Relaxed structures: I41/amd Sn(100) on Pm-3m Ti3AlC(110)

5 cells of Sn(100) on 4 of Ti3AlC(110), with [010] along [1-10]; the film is strained by +4.6% and +0.9% in the plane and −3.9% along its normal. The learned potential PET-MAD placed the film on the substrate, for up to three pairs of terminations. DFT then relaxed up to 6 Å on each side of the interface, with the rest of the substrate held and the rest of the film rigid, and the same atoms of each slab alone.

The interface (Al16C16Sn40Ti48), relaxed in r2SCAN+rVV10:
120
Lattice="0 5.8873 0 -16.6519 0 0 0 0 33.6" pbc="T T F"
Ti -12.49 2.942 6.553
Ti -8.327 2.942 6.553
Ti -4.164 2.942 6.553
Ti -0.001 2.942 6.553
C -14.569 2.941 6.716
C -10.406 2.941 6.716
C -6.243 2.941 6.716
C -2.08 2.941 6.716
Al -12.49 0.002 6.88
Al -8.327 0.002 6.88
Al -4.164 0.002 6.88
Al -0.001 0.002 6.88
Ti -14.57 1.437 8.058
Ti -10.407 1.437 8.058
Ti -6.244 1.437 8.058
Ti -2.081 1.437 8.058
Ti -14.569 4.449 8.059
Ti -10.406 4.449 8.059
Ti -6.243 4.449 8.059
Ti -2.08 4.449 8.059
C -14.57 0 9.592
C -10.407 0 9.592
C -6.244 0 9.592
C -2.081 0 9.592
Al -12.49 2.943 9.566
Al -8.327 2.943 9.566
Al -4.164 2.943 9.566
Al -0.001 2.943 9.566
Ti -12.489 5.883 9.669
Ti -8.326 5.883 9.669
Ti -4.163 5.883 9.669
Ti 0 5.883 9.669
Ti -14.566 1.47 11.06
Ti -10.403 1.47 11.06
Ti -6.24 1.47 11.06
Ti -2.077 1.47 11.06
Ti -14.568 4.412 11.055
Ti -10.405 4.412 11.055
Ti -6.242 4.412 11.055
Ti -2.079 4.412 11.055
Al -16.649 0 12.521
Al -12.481 0 12.538
Al -4.168 0 12.525
C -14.57 2.943 12.519
Ti -12.484 2.944 12.512
Ti -8.328 2.944 12.519
C -6.243 2.944 12.53
Ti -4.16 2.944 12.488
C -2.082 2.943 12.525
Ti -0.002 2.944 12.478
Al -8.326 0 12.553
C -10.407 2.943 12.554
Ti -14.581 1.476 13.983
Ti -10.398 1.466 14.038
Ti -6.242 1.481 14.003
Ti -2.076 1.454 13.977
Ti -14.581 4.415 13.979
Ti -10.398 4.425 14.034
Ti -6.243 4.41 13.998
Ti -2.076 4.437 13.974
C -14.589 0 15.447
Ti -12.5 0 15.393
Ti -4.132 0 15.381
Ti -0.014 0 15.384
Al -4.09 2.944 15.441
Al -0.052 2.944 15.415
Ti -8.323 0 15.461
C -6.224 0 15.454
C -2.073 0 15.5
Al -12.505 2.944 15.484
C -10.405 0 15.551
Al -8.324 2.944 15.57
Ti -14.729 1.507 16.864
Ti -6.109 1.515 16.863
Ti -14.728 4.378 16.862
Ti -6.109 4.37 16.861
Ti -2.031 1.47 16.979
Ti -10.468 4.439 17.048
Ti -2.031 4.415 16.977
Ti -10.468 1.445 17.05
Sn -12.867 5.886 18.31
Sn -7.926 5.886 18.345
Sn -4.138 5.886 18.423
Sn -12.918 2.943 18.518
Sn -0.012 5.886 18.451
Sn -3.974 2.943 18.562
Sn -0.02 2.943 18.608
Sn -7.058 2.943 19.145
Sn -10.122 2.943 19.482
Sn -10.412 5.887 19.803
Sn -2.213 2.942 21.314
Sn -15.665 5.887 21.316
Sn -5.025 5.885 21.355
Sn -7.983 -0.001 21.532
Sn -12.682 2.946 21.511
Sn -15.738 2.943 21.555
Sn -12.672 0.002 21.683
Sn -5.291 2.942 21.673
Sn -1.997 5.885 21.754
Sn -8.526 2.943 21.886
Sn -13.58 2.941 24.458
Sn -10.25 2.941 24.458
Sn -6.92 2.941 24.458
Sn -3.589 2.941 24.458
Sn -0.259 2.941 24.458
Sn -13.916 5.883 24.458
Sn -10.586 5.883 24.458
Sn -7.255 5.883 24.458
Sn -3.925 5.883 24.458
Sn -0.595 5.883 24.458
Sn -15.492 0.001 27.097
Sn -12.162 0.001 27.097
Sn -8.832 0.001 27.097
Sn -5.501 0.001 27.097
Sn -2.171 0.001 27.097
Sn -15.336 2.948 27.092
Sn -12.005 2.948 27.092
Sn -8.675 2.948 27.092
Sn -5.345 2.948 27.092
Sn -2.014 2.948 27.092

The strained slab of I41/amd Sn(100) alone (Sn40), relaxed in r2SCAN+rVV10:
40
Lattice="0 5.8873 0 -16.6519 0 0 0 0 21.6" pbc="T T F"
Sn -10.372 0.008 6.662
Sn -3.55 0.008 6.683
Sn -0.577 0.009 6.706
Sn -13.757 2.952 6.692
Sn -6.993 2.952 6.691
Sn -3.995 2.952 6.678
Sn -0.116 2.952 6.735
Sn -13.46 0.009 6.801
Sn -7.249 0.008 6.863
Sn -10.396 2.952 6.962
Sn -2.114 2.952 9.116
Sn -15.409 0.008 9.206
Sn -5.231 0.008 9.265
Sn -11.897 0.008 9.424
Sn -8.805 0.008 9.438
Sn -12.229 2.951 9.408
Sn -8.585 2.951 9.392
Sn -5.451 2.951 9.435
Sn -2.028 0.008 9.464
Sn -15.348 2.952 9.451
Sn -13.872 0.004 12.273
Sn -10.542 0.004 12.273
Sn -7.211 0.004 12.273
Sn -3.881 0.004 12.273
Sn -0.551 0.004 12.273
Sn -13.536 2.949 12.273
Sn -10.206 2.949 12.273
Sn -6.876 2.949 12.273
Sn -3.545 2.949 12.273
Sn -0.215 2.949 12.273
Sn -15.448 0.009 14.912
Sn -12.118 0.009 14.912
Sn -8.788 0.009 14.912
Sn -5.457 0.009 14.912
Sn -2.127 0.009 14.912
Sn -15.291 2.957 14.907
Sn -11.961 2.957 14.907
Sn -8.631 2.957 14.907
Sn -5.3 2.957 14.907
Sn -1.97 2.957 14.907

The interface (Al16C16Sn40Ti48), relaxed in r2SCAN+rVV10:
120
Lattice="0 5.8873 0 -16.6519 0 0 0 0 34.56" pbc="T T F"
Ti -14.574 1.642 6.684
Ti -10.411 1.642 6.684
Ti -6.248 1.642 6.684
Ti -2.085 1.642 6.684
C -14.572 5.856 7.681
C -10.409 5.856 7.681
C -6.246 5.856 7.681
C -2.083 5.856 7.681
Ti -12.489 5.812 7.824
Ti -8.326 5.812 7.824
Ti -4.163 5.812 7.824
Ti 0 5.812 7.824
Al -12.491 2.794 7.983
Al -8.328 2.794 7.983
Al -4.165 2.794 7.983
Al -0.002 2.794 7.983
Ti -14.572 4.271 9.114
Ti -10.409 4.271 9.114
Ti -6.245 4.271 9.114
Ti -2.083 4.271 9.114
Ti -14.57 1.367 9.377
Ti -10.407 1.367 9.377
Ti -6.244 1.367 9.377
Ti -2.081 1.367 9.377
C -14.575 2.937 10.734
C -10.412 2.937 10.734
C -6.249 2.937 10.734
C -2.086 2.937 10.734
Al -12.493 5.826 10.722
Al -8.33 5.826 10.722
Al -4.168 5.826 10.722
Al -0.004 5.826 10.722
Ti -12.494 2.903 10.792
Ti -8.331 2.903 10.792
Ti -4.168 2.903 10.792
Ti -0.005 2.903 10.792
Ti -14.57 1.472 12.202
Ti -10.407 1.472 12.202
Ti -6.245 1.472 12.202
Ti -2.082 1.472 12.202
Ti -14.57 4.416 12.202
Ti -10.407 4.416 12.202
Ti -6.245 4.416 12.202
Ti -2.082 4.416 12.202
Ti -12.488 5.882 13.589
Ti -8.322 5.857 13.586
Ti -4.164 5.866 13.578
Ti -0.002 5.867 13.574
Al -12.481 2.909 13.718
Al -8.327 2.891 13.714
Al -4.167 2.899 13.706
Al 0 2.899 13.695
C -14.573 5.874 13.685
C -10.404 5.87 13.71
C -6.24 5.865 13.696
C -2.083 5.859 13.676
Ti -14.6 4.315 15.06
Ti -10.378 4.316 15.111
Ti -6.261 4.296 15.08
Ti -2.058 4.3 15.064
Ti -2.061 1.35 15.247
Ti -6.294 1.325 15.303
Ti -14.601 1.351 15.281
Ti -10.345 1.357 15.32
Al -12.515 5.716 16.341
Al -4.094 5.706 16.335
Al -8.306 5.684 16.436
Al -0.039 5.71 16.375
C -14.583 2.947 16.648
C -2.069 2.903 16.647
Ti -4.141 2.732 16.741
C -10.403 2.928 16.725
C -6.245 2.905 16.665
Ti -0.005 2.739 16.816
Ti -12.502 2.781 16.767
Ti -8.32 2.78 17.054
Ti -5.986 4.567 17.841
Ti -2.089 4.51 17.94
Ti -14.684 4.606 17.879
Ti -10.499 4.645 17.897
Sn -12.841 0.557 18.993
Sn -7.668 0.486 19.111
Sn -4.025 0.431 19.177
Sn -0.436 0.568 19.157
Sn -4.038 3.256 19.597
Sn -16.503 3.384 19.633
Sn -12.905 3.381 19.574
Sn -9.997 2.958 19.999
Sn -7.021 3.296 19.994
Sn -10.284 0.128 20.507
Sn -15.145 0.354 21.545
Sn -1.979 3.474 21.732
Sn -4.739 0.43 22.205
Sn -7.78 0.453 22.299
Sn -1.611 0.523 22.358
Sn -12.35 3.315 22.438
Sn -15.43 3.272 22.496
Sn -8.522 3.387 22.563
Sn -5.174 3.356 22.603
Sn -12.196 0.374 22.699
Sn -13.873 0.41 25.279
Sn -10.543 0.41 25.279
Sn -7.212 0.41 25.279
Sn -3.882 0.41 25.279
Sn -0.551 0.41 25.279
Sn -13.537 3.355 25.279
Sn -10.207 3.355 25.279
Sn -6.877 3.355 25.279
Sn -3.546 3.355 25.279
Sn -0.216 3.355 25.279
Sn -15.449 0.415 27.918
Sn -12.119 0.415 27.918
Sn -8.789 0.415 27.918
Sn -5.458 0.415 27.918
Sn -2.128 0.415 27.918
Sn -15.293 3.362 27.913
Sn -11.962 3.362 27.913
Sn -8.632 3.362 27.913
Sn -5.301 3.362 27.913
Sn -1.971 3.362 27.913
